Relaxed structures from a DFT study of C on Si's site at the perfect screw dislocation in Si (Fd-3m)

They can include metastable forms and reference structures, such as a clean host or a free molecule. Learned potentials proposed many of the starting structures, and made any amorphous part.

The defect in the dipole's cell (CSi575), relaxed in r2SCAN:
576
Lattice="20.3435 -18.8596 1.9249 19.8426 18.8596 -1.9245 0 0 15.3992" pbc="T T T"
Si 28.891 9.81 -0.958
Si 13.268 9.008 -0.71
Si 26.658 9.064 -0.735
Si 13.271 6.641 -0.637
Si 15.499 9.777 -0.555
Si 24.41 13.005 -0.575
Si 17.762 5.877 -0.461
Si 24.441 5.92 -0.532
Si 19.972 9.038 -0.492
Si 22.195 9.842 -0.535
Si 15.501 12.132 -0.52
Si 22.186 12.201 -0.484
Si 19.982 6.682 -0.449
Si 17.717 12.932 -0.446
Si 17.792 3.523 -0.32
Si 17.661 15.286 -0.335
Si 19.884 16.1 -0.302
Si 13.571 -0.452 0.05
Si 15.735 0.367 -0.027
Si 39.048 0.377 0.004
Si 19.841 18.451 -0.05
Si 5.593 0.439 0.08
Si 28.805 0.479 0.282
Si 24.694 -3.51 0.383
Si 13.506 -2.812 0.36
Si 5.485 2.784 0.358
Si 34.521 3.458 0.384
Si 26.934 -2.7 0.521
Si 32.305 2.635 0.507
Si 11.319 -3.703 0.643
Si 7.717 3.509 0.608
Si 11.307 -6.023 0.717
Si 7.71 5.884 0.704
Si 29.147 -6.669 0.841
Si 30.017 6.663 0.842
Si 30.023 9.023 0.919
Si 9.055 -6.689 1.042
Si 9.925 9.019 0.973
Si 9.925 6.655 1.051
Si 31.365 -5.905 1.19
Si 31.364 -3.543 1.195
Si 27.76 3.659 1.234
Si 27.769 5.983 1.163
Si 12.159 9.766 1.195
Si 25.547 9.843 1.239
Si 12.203 2.683 1.349
Si 14.402 5.862 1.339
Si 25.544 12.209 1.301
Si 6.759 -2.666 1.378
Si 16.63 6.648 1.438
Si 23.325 6.703 1.405
Si 16.621 9.003 1.387
Si 23.318 9.061 1.373
Si 18.843 9.806 1.431
Si 14.38 12.909 1.395
Si 4.539 -3.49 1.499
Si 33.58 -2.818 1.522
Si 25.571 2.784 1.527
Si 14.421 3.499 1.488
Si 21.105 5.901 1.483
Si 18.835 12.162 1.474
Si 21.053 12.966 1.464
Si 10.285 -0.549 1.603
Si 18.917 2.735 1.639
Si 21.13 3.544 1.616
Si 21.011 15.32 1.597
Si 33.469 -0.473 1.803
Si 25.509 0.426 1.842
Si 23.344 -0.387 1.917
Si 35.692 0.349 1.906
Si 2.19 0.411 1.904
Si 12.404 0.357 1.883
Si 18.993 0.384 1.905
Si 16.784 -0.428 1.957
Si 6.673 -0.341 2.027
Si 19.15 -16.131 2.176
Si 21.362 -15.312 2.199
Si 21.302 -3.542 2.203
Si 16.838 -2.782 2.188
Si 23.522 -2.728 2.244
Si 21.345 -12.956 2.331
Si 19.092 -6.702 2.338
Si 21.312 -5.896 2.35
Si 14.624 -3.589 2.291
Si 35.653 2.695 2.26
Si 4.358 3.572 2.283
Si 16.88 -12.227 2.37
Si 23.564 -12.151 2.408
Si 16.877 -9.867 2.421
Si 23.566 -9.793 2.441
Si 19.099 -9.06 2.38
Si 14.633 -5.945 2.42
Si 14.657 -13.036 2.46
Si 25.795 -6.631 2.518
Si 10.152 -2.774 2.511
Si 12.415 -9.094 2.621
Si 25.786 -8.986 2.58
Si 12.418 -6.744 2.629
Si 28.054 -3.499 2.589
Si 31.154 3.473 2.551
Si 28.032 -5.866 2.707
Si 8.812 2.868 2.655
Si 31.153 5.839 2.692
Si 28.812 0.543 2.806
Si 8.708 0.562 2.932
Si 28.894 9.824 2.898
Si 7.933 -5.87 3.035
Si 11.058 5.853 3.045
Si 32.508 -6.746 3.116
Si 28.91 2.85 3.079
Si 26.665 9.063 3.141
Si 7.942 -3.5 3.154
Si 30.264 -2.78 3.182
Si 11.06 3.486 3.184
Si 13.282 6.64 3.233
Si 26.667 6.703 3.151
Si 13.276 9 3.17
Si 24.442 5.925 3.327
Si 15.504 9.779 3.3
Si 22.19 9.836 3.313
Si 15.498 12.134 3.33
Si 24.406 12.994 3.266
Si 34.708 -3.597 3.442
Si 17.755 5.87 3.387
Si 19.976 6.677 3.397
Si 19.967 9.034 3.355
Si 22.183 12.194 3.364
Si 17.715 12.939 3.408
Si 36.918 -2.789 3.549
Si 3.382 -2.722 3.479
Si 15.559 2.711 3.476
Si 17.78 3.514 3.525
Si 24.461 3.57 3.453
Si 17.689 15.295 3.539
Si 22.25 2.763 3.562
Si 19.899 16.106 3.563
Si 26.777 -0.347 3.716
Si 3.236 -0.381 3.82
Si 36.871 -0.436 3.779
Si 15.605 0.364 3.83
Si 22.299 0.412 3.831
Si 39.078 0.381 3.832
Si 19.828 18.456 3.828
Si 13.381 -0.457 3.931
Si 20.108 -0.404 3.859
Si 32.5 0.35 3.851
Si 5.403 0.435 3.898
Si 22.49 -16.098 4.098
Si 18.027 -15.351 4.136
Si 17.966 -3.569 4.125
Si 20.184 -2.756 4.103
Si 30.388 -0.567 4.129
Si 24.651 -3.489 4.246
Si 13.491 -2.802 4.208
Si 5.471 2.794 4.209
Si 34.519 3.483 4.247
Si 18.006 -12.993 4.274
Si 24.686 -12.933 4.335
Si 20.226 -12.183 4.266
Si 20.222 -9.825 4.308
Si 15.758 -6.728 4.331
Si 22.443 -6.66 4.3
Si 17.977 -5.925 4.257
Si 13.54 -12.249 4.431
Si 15.76 -9.087 4.363
Si 22.445 -9.019 4.351
Si 24.667 -5.852 4.398
Si 26.87 -2.67 4.368
Si 32.299 2.674 4.385
Si 26.91 -12.151 4.508
Si 13.541 -9.894 4.498
Si 26.911 -9.796 4.522
Si 11.259 -3.527 4.457
Si 7.656 3.686 4.495
Si 11.266 -5.903 4.554
Si 7.67 6.005 4.571
Si 29.149 -6.685 4.7
Si 30.021 6.646 4.684
Si 29.14 -9.043 4.769
Si 9.929 9.029 4.827
Si 30.021 9.01 4.762
Si 9.05 -6.671 4.901
Si 9.922 6.671 4.898
Si 31.399 -6.017 5.024
Si 27.807 5.875 5.031
Si 31.41 -3.699 5.1
Si 27.816 3.499 5.127
Si 12.157 9.784 5.073
Si 25.533 9.863 5.087
Si 6.763 -2.698 5.199
Si 12.213 2.653 5.23
Si 14.402 5.85 5.205
Si 16.623 9 5.24
Si 23.312 9.062 5.223
Si 25.53 12.219 5.154
Si 4.537 -3.506 5.339
Si 21.098 5.904 5.331
Si 16.631 6.642 5.291
Si 23.317 6.705 5.255
Si 18.846 9.806 5.283
Si 18.838 12.164 5.325
Si 14.383 12.912 5.25
Si 21.058 12.971 5.315
Si 33.595 -2.814 5.371
Si 25.584 2.779 5.381
Si 14.43 3.482 5.352
Si 8.687 0.533 5.455
Si 18.908 2.736 5.484
Si 21.121 3.549 5.461
Si 21.019 15.327 5.459
Si 33.665 -0.456 5.685
Si 6.567 -0.373 5.733
Si 18.971 0.383 5.73
Si 25.699 0.435 5.663
Si 16.78 -0.431 5.757
Si 23.472 -0.377 5.762
Si 2.192 0.413 5.805
Si 35.829 0.359 5.764
Si 12.301 0.326 5.878
Si 19.164 -16.128 6.022
Si 21.376 -15.317 6.046
Si 16.831 -2.784 6.023
Si 14.619 -3.595 6.133
Si 21.307 -3.53 6.069
Si 23.53 -2.717 6.125
Si 35.677 2.699 6.102
Si 4.357 3.574 6.14
Si 21.354 -12.96 6.18
Si 16.884 -12.215 6.223
Si 19.103 -9.051 6.233
Si 19.098 -6.694 6.192
Si 21.319 -5.886 6.203
Si 14.662 -13.019 6.321
Si 23.573 -12.156 6.258
Si 16.88 -9.857 6.275
Si 23.568 -9.799 6.29
Si 14.633 -5.95 6.259
Si 12.409 -9.093 6.442
Si 25.794 -9.015 6.425
Si 12.409 -6.735 6.43
Si 25.792 -6.653 6.363
Si 28.021 -3.504 6.422
Si 8.821 2.758 6.363
Si 31.127 3.477 6.431
Si 10.161 -2.883 6.503
Si 28.017 -5.869 6.556
Si 31.137 5.846 6.551
Si 30.366 -0.592 6.655
Si 28.892 9.81 6.742
Si 10.266 -0.577 6.781
Si 7.916 -5.866 6.893
Si 11.042 5.855 6.89
Si 32.504 -6.724 7.008
Si 7.912 -3.499 7.031
Si 30.261 -2.891 6.978
Si 11.029 3.484 7.007
Si 26.658 6.712 6.961
Si 13.267 9.009 7.038
Si 26.659 9.063 6.967
Si 28.921 2.748 7.075
Si 13.271 6.641 7.088
Si 15.501 9.774 7.15
Si 24.41 13.004 7.126
Si 17.763 5.877 7.24
Si 24.44 5.921 7.169
Si 19.973 9.038 7.208
Si 22.195 9.842 7.165
Si 15.5 12.128 7.178
Si 22.186 12.201 7.217
Si 34.708 -3.595 7.293
Si 3.4 -2.723 7.33
Si 15.58 2.71 7.335
Si 24.454 3.565 7.299
Si 19.983 6.681 7.25
Si 17.714 12.934 7.26
Si 36.913 -2.785 7.41
Si 22.241 2.763 7.403
Si 17.793 3.522 7.38
Si 17.655 15.288 7.408
Si 19.879 16.102 7.422
Si 32.397 0.317 7.556
Si 22.293 0.41 7.635
Si 13.57 -0.452 7.749
Si 3.365 -0.377 7.681
Si 20.085 -0.404 7.685
Si 26.678 -0.386 7.713
Si 36.871 -0.435 7.679
Si 15.735 0.366 7.672
Si 39.06 0.385 7.708
Si 19.841 18.455 7.658
Si 5.591 0.441 7.782
Si 22.488 -16.093 7.96
Si 18.043 -15.34 7.981
Si 17.947 -3.564 7.972
Si 20.16 -2.755 7.95
Si 28.794 0.523 7.979
Si 18.016 -12.986 8.122
Si 20.234 -12.179 8.112
Si 17.968 -5.921 8.106
Si 24.682 -3.5 8.115
Si 13.506 -2.812 8.058
Si 5.486 2.788 8.059
Si 34.528 3.467 8.084
Si 24.691 -12.929 8.195
Si 20.228 -9.823 8.156
Si 15.753 -9.084 8.214
Si 22.45 -9.017 8.2
Si 15.748 -6.726 8.182
Si 22.445 -6.66 8.151
Si 24.67 -5.859 8.247
Si 32.311 2.642 8.205
Si 13.527 -12.233 8.285
Si 13.525 -9.869 8.347
Si 11.319 -3.703 8.341
Si 26.922 -2.702 8.283
Si 7.717 3.515 8.309
Si 26.906 -12.126 8.406
Si 26.911 -9.775 8.4
Si 11.307 -6.023 8.417
Si 7.713 5.892 8.406
Si 30.017 6.664 8.544
Si 29.147 -9.029 8.623
Si 29.15 -6.667 8.553
Si 30.022 9.024 8.619
Si 9.055 -6.689 8.742
Si 9.928 9.031 8.679
Si 9.927 6.664 8.754
Si 31.369 -5.906 8.894
Si 27.769 5.986 8.874
Si 12.14 9.826 8.929
Si 25.548 9.843 8.94
Si 27.761 3.662 8.951
Si 14.406 5.855 9.049
Si 25.545 12.209 9.001
Si 31.362 -3.545 9.068
Si 6.759 -2.666 9.078
Si 12.204 2.681 9.051
Si 16.631 6.648 9.14
Si 23.326 6.703 9.105
Si 16.624 9.004 9.091
Si 23.319 9.061 9.073
Si 18.845 9.806 9.132
Si 14.375 12.908 9.087
Si 4.539 -3.49 9.2
Si 33.585 -2.811 9.218
Si 25.57 2.784 9.23
Si 14.423 3.494 9.193
Si 21.106 5.901 9.182
Si 18.834 12.161 9.176
Si 21.052 12.966 9.165
Si 10.285 -0.55 9.303
Si 18.917 2.735 9.339
Si 21.13 3.544 9.316
Si 21.017 15.32 9.306
Si 33.472 -0.466 9.505
Si 25.507 0.425 9.542
Si 23.34 -0.386 9.619
Si 2.191 0.416 9.609
Si 12.405 0.355 9.583
Si 18.991 0.384 9.605
Si 35.694 0.355 9.605
Si 16.783 -0.43 9.655
Si 6.673 -0.34 9.727
Si 19.158 -16.123 9.877
Si 21.369 -15.306 9.9
Si 21.284 -3.542 9.908
Si 16.835 -2.784 9.886
Si 21.351 -12.95 10.032
Si 19.09 -6.702 10.038
Si 21.309 -5.896 10.049
Si 14.622 -3.59 9.99
Si 23.495 -2.727 9.957
Si 35.656 2.698 9.959
Si 4.365 3.585 9.985
Si 16.882 -12.223 10.07
Si 23.57 -12.145 10.108
Si 16.876 -9.864 10.122
Si 23.573 -9.787 10.142
Si 19.098 -9.058 10.08
Si 14.633 -5.946 10.119
Si 14.659 -13.03 10.16
Si 25.798 -6.622 10.218
Si 10.154 -2.775 10.21
Si 31.157 3.469 10.249
Si 12.415 -9.094 10.321
Si 25.793 -8.975 10.281
Si 12.418 -6.745 10.329
Si 28.037 -5.861 10.421
Si 28.155 -3.509 10.362
Si 8.813 2.87 10.355
Si 31.152 5.836 10.392
Si 28.824 0.5 10.504
Si 8.709 0.563 10.63
Si 28.894 9.824 10.599
Si 7.934 -5.87 10.734
Si 11.059 5.854 10.744
Si 28.921 2.818 10.783
Si 26.665 9.065 10.844
Si 32.474 -6.656 10.872
Si 7.944 -3.5 10.853
Si 11.061 3.487 10.883
Si 13.28 6.647 10.932
Si 26.666 6.705 10.857
Si 13.272 9.013 10.869
Si 24.442 5.926 11.027
Si 15.502 9.785 10.999
Si 22.192 9.835 11.012
Si 15.489 12.141 11.031
Si 24.407 12.995 10.964
Si 17.757 5.869 11.087
Si 19.977 6.675 11.096
Si 19.97 9.032 11.055
Si 22.185 12.193 11.063
Si 17.709 12.938 11.108
Si 34.624 -3.609 11.172
Si 30.452 -2.886 11.202
Si 3.387 -2.72 11.182
Si 15.563 2.703 11.175
Si 17.781 3.513 11.225
Si 24.46 3.571 11.154
Si 17.674 15.294 11.24
Si 36.855 -2.791 11.282
Si 22.248 2.764 11.263
Si 19.89 16.105 11.263
Si 26.776 -0.361 11.412
Si 3.239 -0.379 11.521
Si 36.854 -0.441 11.486
Si 15.607 0.359 11.53
Si 22.296 0.414 11.532
Si 39.066 0.376 11.536
Si 19.825 18.454 11.528
Si 13.381 -0.459 11.631
Si 20.106 -0.404 11.559
Si 5.404 0.438 11.598
Si 32.502 0.357 11.553
Si 22.496 -16.091 11.8
Si 18.03 -15.349 11.835
Si 17.957 -3.57 11.827
Si 20.171 -2.756 11.806
Si 24.646 -3.494 11.938
Si 13.492 -2.804 11.908
Si 30.409 -0.579 11.863
Si 5.473 2.798 11.909
Si 34.521 3.482 11.945
Si 18.007 -12.992 11.974
Si 24.699 -12.916 12.036
Si 20.227 -12.183 11.966
Si 20.222 -9.825 12.008
Si 15.757 -6.729 12.032
Si 22.439 -6.661 11.999
Si 17.975 -5.926 11.957
Si 13.539 -12.25 12.132
Si 15.758 -9.088 12.064
Si 22.445 -9.02 12.051
Si 24.661 -5.854 12.096
Si 26.869 -2.684 12.064
Si 32.304 2.677 12.084
Si 26.926 -12.12 12.208
Si 13.539 -9.895 12.199
Si 26.941 -9.754 12.223
Si 11.259 -3.528 12.157
Si 7.658 3.691 12.193
Si 11.267 -5.903 12.254
Si 7.674 6.012 12.268
Si 29.205 -6.596 12.405
Si 30.021 6.643 12.384
Si 29.18 -8.979 12.471
Si 9.933 9.043 12.52
Si 30.021 9.008 12.462
Si 9.051 -6.671 12.6
Si 9.925 6.681 12.593
Si 31.401 -5.652 12.735
Si 27.81 5.864 12.731
Si 12.141 9.845 12.737
C 31.418 -3.684 12.822
Si 27.825 3.482 12.826
Si 25.533 9.866 12.787
Si 6.769 -2.697 12.898
Si 12.214 2.651 12.928
Si 14.406 5.841 12.894
Si 16.624 9.002 12.937
Si 23.313 9.063 12.923
Si 25.531 12.221 12.854
Si 4.546 -3.506 13.037
Si 33.29 -2.951 13.036
Si 14.432 3.476 13.047
Si 21.098 5.905 13.031
Si 16.631 6.643 12.989
Si 23.317 6.705 12.956
Si 18.847 9.804 12.98
Si 18.839 12.162 13.02
Si 14.376 12.918 12.956
Si 21.059 12.969 13.011
Si 25.587 2.777 13.079
Si 21.028 15.326 13.148
Si 8.689 0.534 13.152
Si 18.908 2.736 13.184
Si 21.12 3.55 13.162
Si 33.591 -0.555 13.379
Si 6.57 -0.372 13.431
Si 18.971 0.383 13.431
Si 25.698 0.433 13.356
Si 16.78 -0.433 13.459
Si 23.472 -0.379 13.459
Si 35.77 0.295 13.464
Si 2.19 0.411 13.504
Si 12.302 0.325 13.577
Si 19.158 -16.134 13.723
Si 21.371 -15.32 13.747
Si 16.829 -2.785 13.727
Si 14.617 -3.595 13.835
Si 21.303 -3.532 13.765
Si 23.524 -2.721 13.815
Si 35.645 2.655 13.8
Si 4.356 3.572 13.84
Si 21.352 -12.963 13.879
Si 16.883 -12.216 13.923
Si 19.101 -9.053 13.933
Si 19.096 -6.695 13.893
Si 21.316 -5.888 13.902
Si 14.663 -13.02 14.022
Si 23.572 -12.156 13.958
Si 16.88 -9.858 13.975
Si 23.569 -9.801 13.988
Si 14.632 -5.951 13.96
Si 12.408 -9.094 14.143
Si 25.796 -9.015 14.123
Si 12.409 -6.736 14.131
Si 25.785 -6.656 14.06
Si 28.078 -3.507 14.069
Si 8.822 2.759 14.06
Si 31.129 3.471 14.128
Si 28.006 -5.867 14.248
Si 10.163 -2.883 14.204
Si 30.389 -0.636 14.341
Si 31.137 5.842 14.25
Si 30.418 -2.994 14.372
Si 10.266 -0.577 14.48
Si 7.917 -5.865 14.593
Si 11.042 5.855 14.583
Si 32.478 -6.636 14.662
Si 7.914 -3.499 14.731
Si 11.03 3.485 14.703
Si 26.658 6.712 14.654
Si 28.933 2.715 14.77
Si 34.617 -3.596 14.946
Si 3.406 -2.723 15.023
Si 15.58 2.71 15.034
Si 24.455 3.564 14.996
Si 36.856 -2.791 15.081
Si 22.241 2.763 15.102
Si 32.39 0.307 15.258
Si 22.295 0.41 15.334
Si 3.367 -0.379 15.378
Si 20.087 -0.405 15.385
Si 26.672 -0.381 15.406
Si 36.857 -0.447 15.374
Si 22.486 -16.095 15.66
Si 18.018 -15.369 15.68
Si 17.949 -3.564 15.674
Si 20.164 -2.755 15.65
Si 18.003 -13.006 15.82
Si 20.224 -12.192 15.811
Si 22.441 -6.666 15.85
Si 17.968 -5.921 15.807
Si 24.69 -12.931 15.895
Si 20.222 -9.832 15.855
Si 15.753 -9.085 15.914
Si 22.445 -9.024 15.898
Si 15.748 -6.726 15.883
Si 24.666 -5.867 15.944
Si 13.526 -12.236 15.985
Si 13.525 -9.871 16.047
Si 26.905 -12.129 16.105
Si 26.91 -9.779 16.099
Si 29.144 -9.032 16.319
